Relaxed point defects in Pd6SnSb (P4/mmm)

Each is one defect in a periodic cell, named by the atoms that it adds and removes. Nearby atoms may have rearranged, and its site needn't be the most stable one. Unless it was free, the lattice is the bulk crystal's, which may come from another functional.

One interstitial N atom (NPd48Sb8Sn8), relaxed in PBEsol with the lattice free:
65
Lattice="-5.6235 5.669 7.9683 -5.6235 -5.669 7.9683 22.5333 0 -15.9088" pbc="T T T"
Pd 19.779 0.028 -13.927
Pd 18.32 1.409 -11.94
Pd 16.992 -2.83 -9.952
Pd 14.084 -0.024 -9.91
Sn 16.925 0.013 -9.946
Pd 16.958 2.839 -9.942
Pd 15.504 -1.392 -8.037
Pd 15.517 1.421 -7.966
Pd 12.682 -1.405 -7.924
Pd 12.696 1.414 -7.901
Sb 14.023 -2.83 -5.968
Pd 8.491 0.014 -5.957
Sn 11.283 0.015 -5.958
Pd 14.155 -0.018 -5.959
Sb 14.101 2.839 -5.956
Pd 11.294 -2.83 -5.948
Pd 9.854 -4.254 -3.956
Pd 9.854 -1.405 -3.956
Pd 12.696 -1.4 -3.972
Pd 12.704 1.424 -4.016
Pd 12.704 4.255 -4.016
Pd 7.013 -1.18 -3.859
Pd 9.892 1.416 -3.931
Pd 9.892 4.263 -3.931
Pd 5.775 -2.83 -1.963
Sb 8.539 -2.83 -1.96
Sn 11.301 -0.003 -1.978
Pd 5.677 2.839 -1.978
Sb 8.482 2.839 -1.977
Sn 5.634 0.044 -1.939
Pd 8.46 0.033 -1.942
Pd 9.881 1.402 -0.069
Pd 1.421 -1.412 0.013
Pd 4.251 -1.421 -0.047
Pd 9.894 -1.411 0.002
Pd 1.408 1.43 0.042
Pd 4.257 1.395 -0.029
Pd 7.059 1.414 0.044
Pd 7.073 -1.405 0.068
Sb 3.011 2.839 1.866
Sb 2.827 -2.83 1.979
Pd 5.583 -2.83 2.006
Sn 0.028 -0.019 1.966
Pd 2.867 -0.004 2.011
Sn 5.659 -0.005 2.01
N 1.357 2.839 3.028
Pd -1.371 -4.25 4
Pd 1.447 -4.184 3.977
Pd 1.447 -1.475 3.977
Pd -1.371 -1.409 4
Pd -1.398 1.403 4.034
Pd -1.398 4.276 4.034
Pd 1.39 1.19 4.109
Sb -2.784 -2.83 5.956
Pd -2.837 -0.02 5.973
Sn 0.011 -0.035 6.03
Sb -2.774 2.839 5.963
Pd -1.366 -1.386 7.939
Pd -1.373 1.431 7.921
Pd -4.215 -1.42 8.01
Pd -4.202 1.422 7.981
Pd -5.892 -2.83 9.868
Sn -5.595 0.029 9.935
Pd -5.651 2.839 9.953
Pd -8.461 0.03 13.942
